Relaxed surfaces of Cu4TeSe5 (Pmmn)

Miller indices refer to the conventional cell with roughly a = 7.8 Å, b = 8.3 Å, c = 6.6 Å. A slab's termination, or an adsorbate's site, needn't be the most stable one. Unless it was free, the lattice is the bulk crystal's, which may come from another functional.

A (201) slab (24 Cu, 30 Se and 6 Te atoms), relaxed in RPBE with the first 33 atoms held:
60
Lattice="8.3837 0 0 0 15.5781 0 0 0 23.0255" pbc="T T F"
Se 0.622 4.482 5.514
Se 3.656 12.306 5.611
Se 2.975 4.877 5.895
Te 2.16 9.109 5.9
Se 1.299 12.726 5.876
Se 2.001 1.372 5.959
Cu 7.971 6.115 6.83
Cu 0.037 2.549 6.892
Cu 3.847 2.729 6.908
Cu 4.276 10.376 6.95
Cu 1.74 14.819 6.914
Cu 0.272 10.699 6.96
Cu 5.042 13.709 7.006
Cu 2.347 6.851 7.121
Te 6.266 4.03 7.5
Se 6.335 11.715 7.532
Se 5.079 0.407 7.637
Se 7.495 0.406 7.642
Se 5.05 8.161 7.618
Se 7.476 8.244 7.65
Se 0.889 2.987 9.302
Se 3.303 2.987 9.302
Se 0.889 10.753 9.34
Se 3.303 10.753 9.34
Se 2.096 7.153 9.49
Te 2.096 14.929 9.482
Cu 6.288 12.111 9.981
Cu 6.288 4.198 10.19
Cu 0.07 8.41 10.238
Cu 4.122 8.41 10.238
Cu 4.262 0.706 10.288
Cu 8.314 0.706 10.288
Cu 2.096 4.919 10.335
Cu 2.204 12.591 10.675
Se 6.29 1.972 10.99
Se 5.074 6.17 11.027
Se 7.497 6.173 11.041
Te 6.268 9.787 11.032
Se 5.066 13.988 11.026
Se 7.502 13.979 11.017
Se 0.92 0.835 12.847
Se 0.855 8.713 12.845
Se 3.283 8.691 12.845
Se 3.364 0.949 12.891
Te 2.081 5.065 12.989
Se 2.116 12.929 13.055
Cu 5.979 2.314 13.35
Cu 8.184 14.071 13.435
Cu 4.497 6.432 13.462
Cu 8.317 6.561 13.523
Cu 3.579 10.944 13.509
Cu 4.153 14.318 13.515
Cu 6.651 9.935 13.597
Cu 0.331 2.954 13.65
Se 6.365 7.757 14.433
Te 6.261 0.038 14.512
Se 5.317 4.305 14.526
Se 7.211 12.04 14.561
Se 7.689 4.647 14.892
Se 4.851 12.43 14.87

A (201) slab with H added as an adsorbate (24 Cu, 1 H, 30 Se and 6 Te atoms), relaxed in RPBE with the first 33 atoms held:
61
Lattice="8.3837 0 0 0 15.5781 0 0 0 23.0255" pbc="T T F"
Se 0.622 4.482 5.514
Se 3.656 12.306 5.611
Se 2.975 4.877 5.895
Te 2.16 9.109 5.9
Se 1.299 12.726 5.876
Se 2.001 1.372 5.959
Cu 7.971 6.115 6.83
Cu 0.037 2.549 6.892
Cu 3.847 2.729 6.908
Cu 4.276 10.376 6.95
Cu 1.74 14.819 6.914
Cu 0.272 10.699 6.96
Cu 5.042 13.709 7.006
Cu 2.347 6.851 7.121
Te 6.266 4.03 7.5
Se 6.335 11.715 7.532
Se 5.079 0.407 7.637
Se 7.495 0.406 7.642
Se 5.05 8.161 7.618
Se 7.476 8.244 7.65
Se 0.889 2.987 9.302
Se 3.303 2.987 9.302
Se 0.889 10.753 9.34
Se 3.303 10.753 9.34
Se 2.096 7.153 9.49
Te 2.096 14.929 9.482
Cu 6.288 12.111 9.981
Cu 6.288 4.198 10.19
Cu 0.07 8.41 10.238
Cu 4.122 8.41 10.238
Cu 4.262 0.706 10.288
Cu 8.314 0.706 10.288
Cu 2.096 4.919 10.335
Cu 2.26 12.583 10.713
Se 6.29 1.958 10.996
Se 5.035 13.985 11.011
Se 7.468 13.98 11.02
Se 5.101 6.116 11.126
Te 6.327 9.779 11.071
Se 7.537 6.195 11.177
Se 3.411 8.871 12.7
Se 0.875 0.873 12.816
Se 1.019 8.714 12.772
Se 3.32 1.013 12.853
Te 2.042 4.917 12.918
Se 2.01 13.132 13.053
Cu 4.574 5.116 13.218
Cu 3.292 11.138 13.205
Cu 6.07 2.339 13.334
Cu 8.068 14.121 13.45
Cu 7.028 10.029 13.536
Cu 4.105 14.401 13.505
Cu 0.414 2.954 13.736
Cu 0.117 6.583 13.678
Te 6.194 0.036 14.563
Se 7.126 12.138 14.618
Se 4.721 12.422 14.729
Se 6.925 8.054 14.899
Se 5.613 4.023 14.984
Se 7.98 4.634 15.125
H 7.951 8.481 15.885

A (201) slab with H added as an adsorbate (24 Cu, 1 H, 30 Se and 6 Te atoms), relaxed in RPBE with the first 33 atoms held:
61
Lattice="8.3837 0 0 0 15.5781 0 0 0 23.0255" pbc="T T F"
Se 0.622 4.482 5.514
Se 3.656 12.306 5.611
Se 2.975 4.877 5.895
Te 2.16 9.109 5.9
Se 1.299 12.726 5.876
Se 2.001 1.372 5.959
Cu 7.971 6.115 6.83
Cu 0.037 2.549 6.892
Cu 3.847 2.729 6.908
Cu 4.276 10.376 6.95
Cu 1.74 14.819 6.914
Cu 0.272 10.699 6.96
Cu 5.042 13.709 7.006
Cu 2.347 6.851 7.121
Te 6.266 4.03 7.5
Se 6.335 11.715 7.532
Se 5.079 0.407 7.637
Se 7.495 0.406 7.642
Se 5.05 8.161 7.618
Se 7.476 8.244 7.65
Se 0.889 2.987 9.302
Se 3.303 2.987 9.302
Se 0.889 10.753 9.34
Se 3.303 10.753 9.34
Se 2.096 7.153 9.49
Te 2.096 14.929 9.482
Cu 6.288 12.111 9.981
Cu 6.288 4.198 10.19
Cu 0.07 8.41 10.238
Cu 4.122 8.41 10.238
Cu 4.262 0.706 10.288
Cu 8.314 0.706 10.288
Cu 2.096 4.919 10.335
Cu 2.2 12.606 10.559
Se 6.282 1.958 11.009
Se 5.059 6.163 11.013
Se 7.481 6.166 11.043
Te 6.249 9.786 11.049
Se 7.519 13.93 11.06
Se 5.078 14.003 11.125
Se 0.845 0.984 12.734
Se 3.238 1.002 12.77
Se 3.26 8.651 12.821
Se 0.822 8.756 12.83
Se 2.305 12.746 12.938
Te 2.088 5.131 12.979
Cu 8.354 13.022 13.111
Cu 5.939 2.376 13.323
Cu 0.301 3.104 13.502
Cu 4.467 6.443 13.463
Cu 8.293 6.605 13.517
Cu 6.505 9.924 13.634
Cu 3.825 10.813 13.55
Cu 4.079 14.387 13.573
Se 6.309 7.732 14.45
Se 5.316 4.357 14.562
H 7.003 15.096 14.62
Se 7.177 11.905 14.795
Se 7.692 4.693 14.895
Se 4.811 12.447 14.923
Te 5.619 0.407 15.003

A (201) slab (24 Cu, 30 Se and 6 Te atoms), relaxed in RPBE with the first 33 atoms held:
60
Lattice="8.3837 0 0 0 15.5781 0 0 0 23.0255" pbc="T T F"
Se 0.622 4.482 5.514
Se 3.656 12.306 5.611
Se 2.975 4.877 5.895
Te 2.16 9.109 5.9
Se 1.299 12.726 5.876
Se 2.001 1.372 5.959
Cu 7.971 6.115 6.83
Cu 0.037 2.549 6.892
Cu 3.847 2.729 6.908
Cu 4.276 10.376 6.95
Cu 1.74 14.819 6.914
Cu 0.272 10.699 6.96
Cu 5.042 13.709 7.006
Cu 2.347 6.851 7.121
Te 6.266 4.03 7.5
Se 6.335 11.715 7.532
Se 5.079 0.407 7.637
Se 7.495 0.406 7.642
Se 5.05 8.161 7.618
Se 7.476 8.244 7.65
Se 0.889 2.987 9.302
Se 3.303 2.987 9.302
Se 0.889 10.753 9.34
Se 3.303 10.753 9.34
Se 2.096 7.153 9.49
Te 2.096 14.929 9.482
Cu 6.288 12.111 9.981
Cu 6.288 4.198 10.19
Cu 0.07 8.41 10.238
Cu 4.122 8.41 10.238
Cu 4.262 0.706 10.288
Cu 8.314 0.706 10.288
Cu 2.096 4.919 10.335
Cu 2.257 12.592 10.706
Se 6.303 1.937 10.967
Se 4.966 13.969 10.987
Te 6.352 9.767 11.116
Se 7.413 13.97 11.069
Se 5.201 6.104 11.198
Se 7.68 6.229 11.224
Se 0.877 1.047 12.788
Se 3.299 1.061 12.8
Se 3.792 8.937 12.811
Se 1.341 9.281 12.832
Te 2.216 4.976 12.898
Se 1.857 13.167 13.037
Cu 4.775 4.854 13.181
Cu 6.121 2.251 13.296
Cu 2.983 11.094 13.343
Cu 7.801 13.85 13.475
Cu 3.973 14.428 13.501
Cu 8.333 6.199 13.577
Cu 6.987 9.883 13.604
Cu 0.468 3.148 13.72
Te 6.103 15.541 14.582
Se 0.086 8.339 14.684
Se 6.815 11.972 14.71
Se 4.435 12.422 14.747
Se 5.609 3.75 15.063
Se 7.886 4.564 15.327

A (201) slab with S added as an adsorbate (24 Cu, 1 S, 30 Se and 6 Te atoms), relaxed in RPBE with the first 33 atoms held:
61
Lattice="8.3837 0 0 0 15.5781 0 0 0 23.0255" pbc="T T F"
Se 0.622 4.482 5.514
Se 3.656 12.306 5.611
Se 2.975 4.877 5.895
Te 2.16 9.109 5.9
Se 1.299 12.726 5.876
Se 2.001 1.372 5.959
Cu 7.971 6.115 6.83
Cu 0.037 2.549 6.892
Cu 3.847 2.729 6.908
Cu 4.276 10.376 6.95
Cu 1.74 14.819 6.914
Cu 0.272 10.699 6.96
Cu 5.042 13.709 7.006
Cu 2.347 6.851 7.121
Te 6.266 4.03 7.5
Se 6.335 11.715 7.532
Se 5.079 0.407 7.637
Se 7.495 0.406 7.642
Se 5.05 8.161 7.618
Se 7.476 8.244 7.65
Se 0.889 2.987 9.302
Se 3.303 2.987 9.302
Se 0.889 10.753 9.34
Se 3.303 10.753 9.34
Se 2.096 7.153 9.49
Te 2.096 14.929 9.482
Cu 6.288 12.111 9.981
Cu 6.288 4.198 10.19
Cu 0.07 8.41 10.238
Cu 4.122 8.41 10.238
Cu 4.262 0.706 10.288
Cu 8.314 0.706 10.288
Cu 2.096 4.919 10.335
Cu 2.189 12.592 10.643
Se 6.282 1.965 11.035
Se 5.001 6.158 10.978
Se 7.426 6.178 11.038
Te 6.263 9.776 10.995
Se 5.286 13.984 11.114
Se 7.728 14.021 11.073
Se 3.221 8.654 12.762
Se 0.807 8.781 12.752
Se 3.66 0.823 12.867
Se 2.408 12.879 13.029
Te 1.893 5.038 13.051
Cu 5.722 2.542 13.304
Se 1.32 0.822 13.401
Cu 4.397 6.546 13.424
Cu 3.752 10.883 13.35
Cu 8.22 6.701 13.47
Cu 6.322 10.107 13.541
Cu 0.18 13.903 13.491
Cu 4.556 14.145 13.552
Cu 0.327 2.933 14.056
Se 6.256 7.88 14.396
Se 5.187 4.561 14.551
Se 7.669 11.83 14.609
Se 5.22 12.078 14.842
Se 7.582 4.935 14.924
Te 6.694 14.974 14.98
S 6.954 1.802 15.091

A (201) slab with S added as an adsorbate (24 Cu, 1 S, 30 Se and 6 Te atoms), relaxed in RPBE with the first 33 atoms held:
61
Lattice="8.3837 0 0 0 15.5781 0 0 0 23.0255" pbc="T T F"
Se 0.622 4.482 5.514
Se 3.656 12.306 5.611
Se 2.975 4.877 5.895
Te 2.16 9.109 5.9
Se 1.299 12.726 5.876
Se 2.001 1.372 5.959
Cu 7.971 6.115 6.83
Cu 0.037 2.549 6.892
Cu 3.847 2.729 6.908
Cu 4.276 10.376 6.95
Cu 1.74 14.819 6.914
Cu 0.272 10.699 6.96
Cu 5.042 13.709 7.006
Cu 2.347 6.851 7.121
Te 6.266 4.03 7.5
Se 6.335 11.715 7.532
Se 5.079 0.407 7.637
Se 7.495 0.406 7.642
Se 5.05 8.161 7.618
Se 7.476 8.244 7.65
Se 0.889 2.987 9.302
Se 3.303 2.987 9.302
Se 0.889 10.753 9.34
Se 3.303 10.753 9.34
Se 2.096 7.153 9.49
Te 2.096 14.929 9.482
Cu 6.288 12.111 9.981
Cu 6.288 4.198 10.19
Cu 0.07 8.41 10.238
Cu 4.122 8.41 10.238
Cu 4.262 0.706 10.288
Cu 8.314 0.706 10.288
Cu 2.096 4.919 10.335
Cu 2.234 12.579 10.719
Se 6.291 1.945 10.955
Se 5.03 13.984 11.011
Se 7.461 13.989 11.043
Te 6.324 9.777 11.09
Se 5.127 6.105 11.233
Se 7.548 6.177 11.179
Se 0.946 8.726 12.732
Se 3.345 8.938 12.652
Se 0.877 0.923 12.805
Se 3.317 1.024 12.85
Te 2.225 4.988 12.934
Se 1.981 13.17 13.044
Cu 3.311 11.202 13.146
Cu 6.22 2.217 13.293
Cu 7.22 10.046 13.526
Cu 8.03 14.092 13.471
Cu 4.092 14.411 13.516
Cu 0.166 6.521 13.596
Cu 0.569 3.051 13.682
Cu 4.62 5.795 13.655
Te 6.176 0.011 14.623
Se 7.095 12.118 14.664
Se 4.684 12.416 14.742
Se 5.747 3.952 14.836
Se 7.21 8.066 14.973
Se 8.022 4.642 15.125
S 5.141 7.402 15.137

A (201) slab with S added as an adsorbate (24 Cu, 1 S, 30 Se and 6 Te atoms), relaxed in RPBE with the first 33 atoms held:
61
Lattice="8.3837 0 0 0 15.5781 0 0 0 23.0255" pbc="T T F"
Se 0.622 4.482 5.514
Se 3.656 12.306 5.611
Se 2.975 4.877 5.895
Te 2.16 9.109 5.9
Se 1.299 12.726 5.876
Se 2.001 1.372 5.959
Cu 7.971 6.115 6.83
Cu 0.037 2.549 6.892
Cu 3.847 2.729 6.908
Cu 4.276 10.376 6.95
Cu 1.74 14.819 6.914
Cu 0.272 10.699 6.96
Cu 5.042 13.709 7.006
Cu 2.347 6.851 7.121
Te 6.266 4.03 7.5
Se 6.335 11.715 7.532
Se 5.079 0.407 7.637
Se 7.495 0.406 7.642
Se 5.05 8.161 7.618
Se 7.476 8.244 7.65
Se 0.889 2.987 9.302
Se 3.303 2.987 9.302
Se 0.889 10.753 9.34
Se 3.303 10.753 9.34
Se 2.096 7.153 9.49
Te 2.096 14.929 9.482
Cu 6.288 12.111 9.981
Cu 6.288 4.198 10.19
Cu 0.07 8.41 10.238
Cu 4.122 8.41 10.238
Cu 4.262 0.706 10.288
Cu 8.314 0.706 10.288
Cu 2.096 4.919 10.335
Cu 2.764 12.692 10.796
Se 6.263 1.962 10.921
Se 7.596 13.961 10.962
Te 6.289 9.795 11.105
Se 5.106 13.999 11.056
Se 7.261 6.195 11.156
Se 4.829 6.258 11.156
Se 0.846 0.898 12.755
Se 3.326 0.918 12.84
Se 0.598 8.622 12.899
Te 1.828 5.028 12.975
Cu 5.768 2.432 13.178
Se 2.593 12.5 13.186
Cu 7.857 14.519 13.34
Cu 7.169 10.272 13.538
Cu 0.127 2.97 13.584
Cu 4.067 6.404 13.606
Cu 7.982 6.5 13.612
Cu 4.192 14.353 13.569
Se 2.809 8.575 13.956
Cu 4.052 10.661 14.036
Se 7.516 12.463 14.524
Se 4.995 4.202 14.575
Te 6.047 0.309 14.655
Se 7.393 4.526 14.936
Se 5.922 7.31 14.899
Se 5.15 12.662 14.971
S 5.724 9.521 15.163

A (201) slab (24 Cu, 30 Se and 6 Te atoms), relaxed in RPBE with the first 33 atoms held:
60
Lattice="8.3837 0 0 0 15.5781 0 0 0 23.0255" pbc="T T F"
Se 0.622 4.482 5.514
Se 3.656 12.306 5.611
Se 2.975 4.877 5.895
Te 2.16 9.109 5.9
Se 1.299 12.726 5.876
Se 2.001 1.372 5.959
Cu 7.971 6.115 6.83
Cu 0.037 2.549 6.892
Cu 3.847 2.729 6.908
Cu 4.276 10.376 6.95
Cu 1.74 14.819 6.914
Cu 0.272 10.699 6.96
Cu 5.042 13.709 7.006
Cu 2.347 6.851 7.121
Te 6.266 4.03 7.5
Se 6.335 11.715 7.532
Se 5.079 0.407 7.637
Se 7.495 0.406 7.642
Se 5.05 8.161 7.618
Se 7.476 8.244 7.65
Se 0.889 2.987 9.302
Se 3.303 2.987 9.302
Se 0.889 10.753 9.34
Se 3.303 10.753 9.34
Se 2.096 7.153 9.49
Te 2.096 14.929 9.482
Cu 6.288 12.111 9.981
Cu 6.288 4.198 10.19
Cu 0.07 8.41 10.238
Cu 4.122 8.41 10.238
Cu 4.262 0.706 10.288
Cu 8.314 0.706 10.288
Cu 2.096 4.919 10.335
Cu 2.136 12.572 10.693
Se 6.288 1.952 10.988
Te 6.278 9.77 11.026
Se 4.959 13.976 10.989
Se 5.123 6.152 11.084
Se 7.564 6.159 11.053
Se 7.397 13.969 11.078
Se 0.874 0.984 12.753
Se 3.289 1.016 12.837
Se 0.929 8.745 12.802
Se 3.322 8.812 12.774
Te 2.245 5.122 12.966
Se 1.839 13.119 13.028
Cu 6.164 2.217 13.349
Cu 2.978 11.064 13.292
Cu 4.757 6.049 13.496
Cu 0.047 6.543 13.544
Cu 7.807 13.794 13.476
Cu 3.988 14.363 13.493
Cu 0.563 3.12 13.587
Cu 6.536 9.775 13.595
Se 6.413 7.609 14.446
Se 6.835 11.862 14.646
Te 6.116 15.516 14.58
Se 5.633 4.09 14.739
Se 4.473 12.356 14.754
Se 7.965 4.65 15.047

A (201) slab with S added as an adsorbate (24 Cu, 1 S, 30 Se and 6 Te atoms), relaxed in RPBE with the first 33 atoms held:
61
Lattice="8.3837 0 0 0 15.5781 0 0 0 23.0255" pbc="T T F"
Se 0.622 4.482 5.514
Se 3.656 12.306 5.611
Se 2.975 4.877 5.895
Te 2.16 9.109 5.9
Se 1.299 12.726 5.876
Se 2.001 1.372 5.959
Cu 7.971 6.115 6.83
Cu 0.037 2.549 6.892
Cu 3.847 2.729 6.908
Cu 4.276 10.376 6.95
Cu 1.74 14.819 6.914
Cu 0.272 10.699 6.96
Cu 5.042 13.709 7.006
Cu 2.347 6.851 7.121
Te 6.266 4.03 7.5
Se 6.335 11.715 7.532
Se 5.079 0.407 7.637
Se 7.495 0.406 7.642
Se 5.05 8.161 7.618
Se 7.476 8.244 7.65
Se 0.889 2.987 9.302
Se 3.303 2.987 9.302
Se 0.889 10.753 9.34
Se 3.303 10.753 9.34
Se 2.096 7.153 9.49
Te 2.096 14.929 9.482
Cu 6.288 12.111 9.981
Cu 6.288 4.198 10.19
Cu 0.07 8.41 10.238
Cu 4.122 8.41 10.238
Cu 4.262 0.706 10.288
Cu 8.314 0.706 10.288
Cu 2.096 4.919 10.335
Cu 2.295 12.601 10.52
Se 6.293 1.946 11.051
Se 5.144 6.121 11.147
Te 6.339 9.767 11.139
Se 5.062 13.98 11.124
Se 7.491 14.003 11.085
Se 7.623 6.213 11.207
Se 0.91 1.114 12.749
Se 3.35 1.044 12.765
Se 3.604 8.849 12.846
Se 1.2 9.301 12.827
Se 1.984 13.107 12.811
Te 2.11 4.963 12.896
Cu 4.675 4.996 13.177
Cu 0.02 14.371 13.347
Cu 5.901 2.234 13.382
Cu 2.887 11.024 13.476
Cu 3.962 14.315 13.526
Cu 8.242 6.169 13.568
Cu 6.697 9.849 13.686
Cu 0.346 3.151 13.756
Se 8.323 8.326 14.643
Te 5.49 0.125 15.089
Se 5.445 3.875 15.068
Se 4.099 12.312 15.082
Se 7.764 4.573 15.346
Se 6.268 11.492 15.339
S 7.408 14.324 15.304

A (201) slab with S added as an adsorbate (24 Cu, 1 S, 30 Se and 6 Te atoms), relaxed in RPBE with the first 33 atoms held:
61
Lattice="8.3837 0 0 0 15.5781 0 0 0 23.0255" pbc="T T F"
Se 0.622 4.482 5.514
Se 3.656 12.306 5.611
Se 2.975 4.877 5.895
Te 2.16 9.109 5.9
Se 1.299 12.726 5.876
Se 2.001 1.372 5.959
Cu 7.971 6.115 6.83
Cu 0.037 2.549 6.892
Cu 3.847 2.729 6.908
Cu 4.276 10.376 6.95
Cu 1.74 14.819 6.914
Cu 0.272 10.699 6.96
Cu 5.042 13.709 7.006
Cu 2.347 6.851 7.121
Te 6.266 4.03 7.5
Se 6.335 11.715 7.532
Se 5.079 0.407 7.637
Se 7.495 0.406 7.642
Se 5.05 8.161 7.618
Se 7.476 8.244 7.65
Se 0.889 2.987 9.302
Se 3.303 2.987 9.302
Se 0.889 10.753 9.34
Se 3.303 10.753 9.34
Se 2.096 7.153 9.49
Te 2.096 14.929 9.482
Cu 6.288 12.111 9.981
Cu 6.288 4.198 10.19
Cu 0.07 8.41 10.238
Cu 4.122 8.41 10.238
Cu 4.262 0.706 10.288
Cu 8.314 0.706 10.288
Cu 2.096 4.919 10.335
Cu 2.001 12.602 10.612
Se 6.294 1.959 11.008
Se 5.049 6.141 11.078
Te 6.323 9.785 11.134
Se 5.232 13.99 11.08
Se 7.653 14.029 11.097
Se 7.535 6.205 11.214
Se 3.688 0.9 12.768
Se 1.05 9.272 12.795
Se 1.157 0.958 12.909
Se 3.302 8.487 12.917
Te 1.812 4.811 12.965
Se 2.174 12.955 13.001
Cu 4.39 5.023 13.07
Cu 4.252 14.218 13.344
Cu 5.786 2.165 13.371
Cu 8.026 6.264 13.594
Cu 2.865 10.749 13.594
Cu 0.197 14.364 13.582
Cu 6.563 10.164 13.728
Cu 0.316 2.898 14.052
Se 8.085 8.457 14.617
Se 7.606 12.491 14.69
Te 7.43 0.755 14.897
S 4.674 10.883 14.884
Se 5.187 3.888 14.951
Se 5.308 13.054 15.175
Se 7.513 4.586 15.267

A (201) slab (24 Cu, 30 Se and 6 Te atoms), relaxed in RPBE with the first 33 atoms held:
60
Lattice="8.3837 0 0 0 15.5781 0 0 0 23.0255" pbc="T T F"
Se 0.622 4.482 5.514
Se 3.656 12.306 5.611
Se 2.975 4.877 5.895
Te 2.16 9.109 5.9
Se 1.299 12.726 5.876
Se 2.001 1.372 5.959
Cu 7.971 6.115 6.83
Cu 0.037 2.549 6.892
Cu 3.847 2.729 6.908
Cu 4.276 10.376 6.95
Cu 1.74 14.819 6.914
Cu 0.272 10.699 6.96
Cu 5.042 13.709 7.006
Cu 2.347 6.851 7.121
Te 6.266 4.03 7.5
Se 6.335 11.715 7.532
Se 5.079 0.407 7.637
Se 7.495 0.406 7.642
Se 5.05 8.161 7.618
Se 7.476 8.244 7.65
Se 0.889 2.987 9.302
Se 3.303 2.987 9.302
Se 0.889 10.753 9.34
Se 3.303 10.753 9.34
Se 2.096 7.153 9.49
Te 2.096 14.929 9.482
Cu 6.288 12.111 9.981
Cu 6.288 4.198 10.19
Cu 0.07 8.41 10.238
Cu 4.122 8.41 10.238
Cu 4.262 0.706 10.288
Cu 8.314 0.706 10.288
Cu 2.096 4.919 10.335
Cu 2.127 12.595 10.621
Se 6.274 1.96 11.017
Se 5.106 13.992 11.021
Se 5.085 6.129 11.088
Se 7.529 14.004 11.084
Se 7.578 6.245 11.244
Te 6.413 9.8 11.161
Se 3.575 0.958 12.743
Se 1.005 0.855 12.88
Te 1.835 4.7 12.932
Se 3.925 8.913 12.862
Cu 4.404 4.97 13.034
Se 1.49 9.327 13.002
Se 1.921 12.99 12.981
Cu 4.028 14.262 13.253
Cu 5.716 2.149 13.38
Cu 8.154 14.151 13.518
Cu 8.177 6.266 13.597
Cu 7.187 10.099 13.608
Cu 3.209 11.074 13.56
Cu 0.245 2.829 13.976
Se 7.049 12.242 14.646
Se 0.062 8.364 14.726
Se 4.67 12.572 14.794
Te 7.341 0.684 14.869
Se 5.186 3.91 14.959
Se 7.531 4.556 15.217
